Relaxed structures: P63/mmc Pt2B(0001) on P63/mmc WS2(0001)

9 cells of Pt2B(0001) on 7 of WS2(0001), with [2-1-10] along [5-4-10]; the film is strained by −4.4% and −4.4% in the plane and +5.5% along its normal. The learned potential PET-MAD placed the film on the substrate, for up to three pairs of terminations. DFT then relaxed up to 6 Å on each side of the interface, with the rest of the substrate held and the rest of the film rigid, and the same atoms of each slab alone.

The interface (27 B, 54 Pt, 56 S and 28 W atoms), relaxed in r2SCAN+rVV10:
165
Lattice="-1.5837 8.2292 0 -6.3348 -5.4861 0 0 0 51.2" pbc="T T F"
S -6.334 -1.83 6.521
S -3.166 -1.83 6.521
S -4.75 0.913 6.521
S -1.583 0.913 6.521
S -6.334 3.656 6.521
S -3.166 3.656 6.521
S -1.583 6.4 6.521
W -6.335 -3.659 8.083
W -4.752 -0.916 8.083
W -1.584 -0.916 8.083
W -6.335 1.827 8.083
W -3.168 1.827 8.083
W -4.752 4.57 8.083
W -1.584 4.57 8.083
S -6.335 -1.829 9.645
S -3.167 -1.829 9.645
S -4.751 0.914 9.645
S -1.584 0.914 9.645
S -6.335 3.657 9.645
S -3.167 3.657 9.645
S -1.584 6.4 9.645
S -6.335 -3.657 12.698
S -4.751 -0.914 12.698
S -1.584 -0.914 12.698
S -6.335 1.829 12.698
S -3.167 1.829 12.698
S -4.751 4.572 12.698
S -1.584 4.572 12.698
W -6.335 -1.829 14.26
W -3.167 -1.829 14.26
W -4.751 0.914 14.26
W -1.584 0.914 14.26
W -6.335 3.657 14.26
W -3.167 3.657 14.26
W -1.584 6.401 14.26
S -6.335 -3.657 15.821
S -4.751 -0.914 15.821
S -1.584 -0.914 15.821
S -6.335 1.829 15.821
S -3.167 1.829 15.821
S -4.751 4.572 15.821
S -1.584 4.572 15.821
S -6.335 -1.829 18.907
S -3.167 -1.829 18.907
S -4.751 0.914 18.907
S -1.584 0.914 18.907
S -6.335 3.657 18.907
S -3.167 3.657 18.907
S -1.584 6.401 18.907
W -6.335 -3.657 20.469
W -4.751 -0.914 20.469
W -1.584 -0.914 20.469
W -6.335 1.829 20.469
W -3.167 1.829 20.469
W -4.751 4.572 20.469
W -1.584 4.572 20.469
S -6.335 -1.829 22.031
S -3.167 -1.829 22.031
S -4.751 0.914 22.031
S -1.584 0.914 22.031
S -6.335 3.657 22.031
S -3.167 3.657 22.031
S -1.584 6.401 22.031
S -6.341 -3.66 25.084
S -4.762 -0.908 25.081
S -1.591 -0.911 25.085
S -6.342 1.823 25.081
S -3.168 1.831 25.085
S -4.755 4.573 25.073
S -1.583 4.575 25.082
W -6.338 -1.833 26.649
W -3.181 -1.827 26.641
W -4.753 0.921 26.649
W -6.336 3.652 26.64
W -3.169 3.664 26.642
W -1.593 6.401 26.65
W -1.589 0.914 26.653
S -6.329 -3.684 28.223
S -4.758 -0.911 28.215
S -1.616 -0.914 28.224
S -6.339 1.828 28.214
S -3.155 1.849 28.226
S -4.757 4.574 28.207
S -1.586 4.57 28.214
Pt -6.361 -4.289 30.872
Pt -2.101 -0.659 30.856
Pt -2.666 2.074 30.858
Pt -4.232 -2.481 30.988
Pt -6.884 -1.565 30.978
Pt -4.747 0.249 30.968
Pt -7.401 1.184 30.977
Pt -5.307 3.004 30.988
Pt -3.188 4.826 30.989
B -5.839 -2.807 32.417
B -3.678 -0.982 32.409
B -6.354 -0.07 32.448
B -1.612 0.845 32.351
B -4.254 1.747 32.419
B -6.908 2.704 32.419
B -2.153 3.551 32.405
B -4.776 4.496 32.449
B -2.65 6.33 32.421
Pt -6.358 -4.308 33.887
Pt -4.237 -2.488 33.927
Pt -6.891 -1.578 33.925
Pt -2.115 -0.659 33.879
Pt -4.766 0.243 33.923
Pt -7.404 1.177 33.924
Pt -2.664 2.066 33.878
Pt -5.299 2.991 33.928
Pt -3.181 4.819 33.929
Pt -5.85 -2.886 36.394
Pt -3.738 -1.057 36.394
Pt -6.378 -0.143 36.394
Pt -1.627 0.771 36.394
Pt -4.266 1.686 36.394
Pt -6.906 2.6 36.394
Pt -2.154 3.514 36.394
Pt -4.794 4.429 36.394
Pt -2.682 6.257 36.394
B -6.377 -4.41 37.871
B -4.266 -2.582 37.871
B -6.905 -1.667 37.871
B -2.154 -0.753 37.871
B -4.794 0.161 37.871
B -7.433 1.076 37.871
B -2.682 1.99 37.871
B -5.322 2.904 37.871
B -3.21 4.733 37.871
Pt -5.848 -2.887 39.347
Pt -3.737 -1.058 39.347
Pt -6.376 -0.143 39.347
Pt -1.625 0.771 39.347
Pt -4.265 1.685 39.347
Pt -6.904 2.6 39.347
Pt -2.153 3.514 39.347
Pt -4.793 4.428 39.347
Pt -2.681 6.257 39.347
Pt -6.373 -4.412 41.816
Pt -4.262 -2.583 41.816
Pt -6.901 -1.669 41.816
Pt -2.15 -0.754 41.816
Pt -4.79 0.16 41.816
Pt -7.429 1.074 41.816
Pt -2.678 1.989 41.816
Pt -5.318 2.903 41.816
Pt -3.206 4.732 41.816
B -5.845 -2.89 43.334
B -3.734 -1.061 43.334
B -6.373 -0.147 43.334
B -1.622 0.768 43.334
B -4.262 1.682 43.334
B -6.901 2.596 43.334
B -2.15 3.511 43.334
B -4.79 4.425 43.334
B -2.678 6.254 43.334
Pt -6.375 -4.417 44.774
Pt -4.263 -2.589 44.774
Pt -6.903 -1.674 44.774
Pt -2.151 -0.76 44.774
Pt -4.791 0.155 44.774
Pt -7.431 1.069 44.774
Pt -2.679 1.983 44.774
Pt -5.319 2.898 44.774
Pt -3.207 4.726 44.774

The strained slab of P63/mmc Pt2B(0001) alone (27 B and 54 Pt atoms), relaxed in r2SCAN+rVV10:
81
Lattice="-1.5837 8.2292 0 -6.3348 -5.4861 0 0 0 26.88" pbc="T T F"
Pt -6.34 -4.274 6.517
Pt -4.228 -2.445 6.517
Pt -6.867 -1.531 6.517
Pt -2.116 -0.616 6.517
Pt -4.756 0.298 6.517
Pt -7.395 1.212 6.517
Pt -2.644 2.127 6.517
Pt -5.284 3.041 6.517
Pt -3.172 4.87 6.517
B -5.823 -2.78 7.977
B -3.711 -0.951 7.977
B -6.351 -0.037 7.977
B -1.6 0.877 7.977
B -4.239 1.792 7.977
B -6.879 2.706 7.977
B -2.128 3.62 7.977
B -4.767 4.535 7.977
B -2.656 6.364 7.977
Pt -6.346 -4.287 9.477
Pt -4.234 -2.458 9.478
Pt -6.874 -1.543 9.478
Pt -2.123 -0.629 9.477
Pt -4.762 0.285 9.478
Pt -7.402 1.2 9.478
Pt -2.65 2.114 9.477
Pt -5.29 3.028 9.478
Pt -3.178 4.857 9.478
Pt -5.833 -2.798 11.963
Pt -3.721 -0.969 11.963
Pt -6.361 -0.055 11.963
Pt -1.61 0.86 11.963
Pt -4.249 1.774 11.963
Pt -6.889 2.688 11.963
Pt -2.138 3.603 11.963
Pt -4.777 4.517 11.963
Pt -2.666 6.346 11.963
B -6.361 -4.322 13.441
B -4.249 -2.493 13.441
B -6.889 -1.579 13.441
B -2.138 -0.665 13.441
B -4.777 0.25 13.441
B -7.417 1.164 13.441
B -2.666 2.079 13.441
B -5.305 2.993 13.441
B -3.193 4.822 13.441
Pt -5.832 -2.798 14.917
Pt -3.72 -0.97 14.917
Pt -6.36 -0.055 14.917
Pt -1.609 0.859 14.917
Pt -4.248 1.774 14.917
Pt -6.888 2.688 14.917
Pt -2.137 3.602 14.917
Pt -4.776 4.517 14.917
Pt -2.664 6.345 14.917
Pt -6.357 -4.323 17.386
Pt -4.245 -2.495 17.386
Pt -6.885 -1.58 17.386
Pt -2.134 -0.666 17.386
Pt -4.773 0.248 17.386
Pt -7.413 1.163 17.386
Pt -2.662 2.077 17.386
Pt -5.301 2.992 17.386
Pt -3.189 4.82 17.386
B -5.829 -2.801 18.904
B -3.717 -0.973 18.904
B -6.357 -0.058 18.904
B -1.605 0.856 18.904
B -4.245 1.77 18.904
B -6.885 2.685 18.904
B -2.133 3.599 18.904
B -4.773 4.513 18.904
B -2.661 6.342 18.904
Pt -6.358 -4.329 20.345
Pt -4.247 -2.5 20.345
Pt -6.886 -1.586 20.345
Pt -2.135 -0.671 20.345
Pt -4.774 0.243 20.345
Pt -7.414 1.157 20.345
Pt -2.663 2.072 20.345
Pt -5.302 2.986 20.345
Pt -3.191 4.815 20.345
